Relaxed structures: Cu(111) on SiO2(111) (α-cristobalite structure)

The metal film is strained to fit the substrate, and the learned potential PET-MAD placed it. DFT then relaxed the substrate's upper half and the film's two nearest planes, with the rest of the film rigid.

The substrate's slab alone (64 O and 32 Si atoms), relaxed in r2SCAN+rVV10:
96
Lattice="6.9253 0 0 0 15.1651 0 0 0 30.9453" pbc="T T F"
O 4.514 3.784 5.529
O 6.15 6.009 5.5
O 1.052 11.367 5.529
O 2.687 13.591 5.5
Si 4.799 5.378 5.773
Si 1.336 12.96 5.773
O 5.914 1.303 6.311
O 3.511 6.261 6.253
O 2.451 8.885 6.311
O 0.048 13.843 6.253
Si 4.87 2.553 6.587
Si 1.407 10.136 6.587
O 3.436 1.875 6.882
O 6.899 9.458 6.882
Si 6.654 0.058 7.12
Si 3.191 7.641 7.12
O 1.179 0.565 7.672
O 4.642 8.147 7.672
O 1.288 3.142 7.768
O 5.54 3.483 7.755
O 4.75 10.724 7.768
O 2.077 11.066 7.755
Si 2.195 1.812 7.914
Si 5.657 9.394 7.914
O 2.214 7.22 8.347
O 5.677 14.803 8.347
Si 0.019 3.789 8.517
Si 3.481 11.372 8.517
O 0.3 5.366 8.651
O 3.763 12.949 8.651
O 2.909 1.812 9.361
Si 1.39 6.3 9.413
O 6.372 9.394 9.361
Si 4.853 13.882 9.413
O 6.722 3.077 9.959
O 3.259 10.66 9.959
O 2.387 5.367 10.265
O 5.85 12.949 10.265
O 0.516 7.231 10.412
O 3.979 14.813 10.412
Si 3.456 1.141 10.718
Si 6.918 8.723 10.718
O 4.715 4.555 10.861
O 1.253 12.137 10.861
Si 5.622 3.244 11.119
Si 2.159 10.826 11.119
O 4.715 1.932 11.377
O 1.253 9.515 11.377
Si 3.463 5.339 11.508
Si 0 12.921 11.508
O 2.287 1.164 11.8
O 5.75 8.747 11.8
O 4.037 6.788 11.879
O 0.574 14.37 11.879
O 6.459 3.417 12.506
O 2.997 11 12.506
Si 1.492 0.171 12.78
O 2.614 4.766 12.754
Si 4.955 7.754 12.78
O 6.077 12.348 12.754
O 0.463 1.091 13.596
O 3.925 8.673 13.596
O 5.988 6.953 13.717
O 2.526 14.535 13.717
Si 0.001 2.612 13.821
Si 3.464 10.195 13.821
Si 2.067 4.79 14.292
Si 5.53 12.372 14.292
O 1.197 3.441 14.521
O 4.66 11.023 14.521
O 5.65 2.414 14.792
O 1.221 6.073 14.797
O 2.187 9.996 14.792
O 4.684 13.656 14.797
O 3.479 4.674 15.104
O 0.016 12.257 15.104
Si 6.627 6.8 15.224
Si 3.165 14.382 15.224
O 3.947 0.614 15.828
O 0.484 8.196 15.828
O 5.99 5.356 15.923
O 2.527 12.939 15.923
O 1.664 0.118 15.954
O 5.127 7.7 15.954
Si 5.033 1.751 16.117
Si 1.57 9.334 16.117
Si 4.554 4.687 16.299
Si 1.092 12.27 16.299
Si 3.843 7.342 16.724
Si 0.38 14.925 16.724
O 4.636 3.155 16.928
O 1.173 10.738 16.928
O 6.205 0.872 16.973
O 2.742 8.455 16.973
O 3.793 5.852 17.315
O 0.331 13.434 17.315

The strained film alone (76 Cu atoms), relaxed in r2SCAN+rVV10:
76
Lattice="6.9253 0 0 0 15.1651 0 0 0 30.9453" pbc="T T F"
Cu 6.069 0.477 19.518
Cu 1.695 1.275 19.518
Cu 4.246 2.073 19.518
Cu 6.798 2.871 19.518
Cu 2.424 3.669 19.518
Cu 4.975 4.467 19.518
Cu 0.601 5.266 19.518
Cu 3.153 6.064 19.518
Cu 5.704 6.862 19.518
Cu 1.33 7.66 19.518
Cu 3.882 8.458 19.518
Cu 6.433 9.256 19.518
Cu 2.059 10.055 19.518
Cu 4.611 10.853 19.518
Cu 0.237 11.651 19.518
Cu 2.788 12.449 19.518
Cu 5.34 13.247 19.518
Cu 0.966 14.045 19.518
Cu 3.517 14.844 19.518
Cu 0.579 0.384 21.549
Cu 3.131 1.183 21.549
Cu 5.682 1.981 21.549
Cu 1.308 2.779 21.549
Cu 3.86 3.577 21.549
Cu 6.411 4.375 21.549
Cu 2.037 5.173 21.549
Cu 4.589 5.971 21.549
Cu 0.215 6.77 21.549
Cu 2.766 7.568 21.549
Cu 5.318 8.366 21.549
Cu 0.944 9.164 21.549
Cu 3.495 9.962 21.549
Cu 6.047 10.761 21.549
Cu 1.673 11.559 21.549
Cu 4.224 12.357 21.549
Cu 6.776 13.155 21.549
Cu 2.402 13.953 21.549
Cu 4.953 14.751 21.549
Cu 2.019 0.288 23.588
Cu 4.57 1.087 23.588
Cu 0.196 1.885 23.588
Cu 2.748 2.683 23.588
Cu 5.299 3.481 23.588
Cu 0.925 4.279 23.588
Cu 3.477 5.077 23.588
Cu 6.028 5.876 23.588
Cu 1.654 6.674 23.588
Cu 4.205 7.472 23.588
Cu 6.757 8.27 23.588
Cu 2.383 9.068 23.588
Cu 4.934 9.866 23.588
Cu 0.561 10.665 23.588
Cu 3.112 11.463 23.588
Cu 5.663 12.261 23.588
Cu 1.29 13.059 23.588
Cu 3.841 13.857 23.588
Cu 6.393 14.655 23.588
Cu 3.477 0.022 25.644
Cu 6.028 0.821 25.644
Cu 1.654 1.619 25.644
Cu 4.205 2.417 25.644
Cu 6.757 3.215 25.644
Cu 2.383 4.013 25.644
Cu 4.934 4.811 25.644
Cu 0.561 5.609 25.644
Cu 3.112 6.408 25.644
Cu 5.663 7.206 25.644
Cu 1.29 8.004 25.644
Cu 3.841 8.802 25.644
Cu 6.393 9.6 25.644
Cu 2.019 10.399 25.644
Cu 4.57 11.197 25.644
Cu 0.196 11.995 25.644
Cu 2.748 12.793 25.644
Cu 5.299 13.591 25.644
Cu 0.925 14.389 25.644
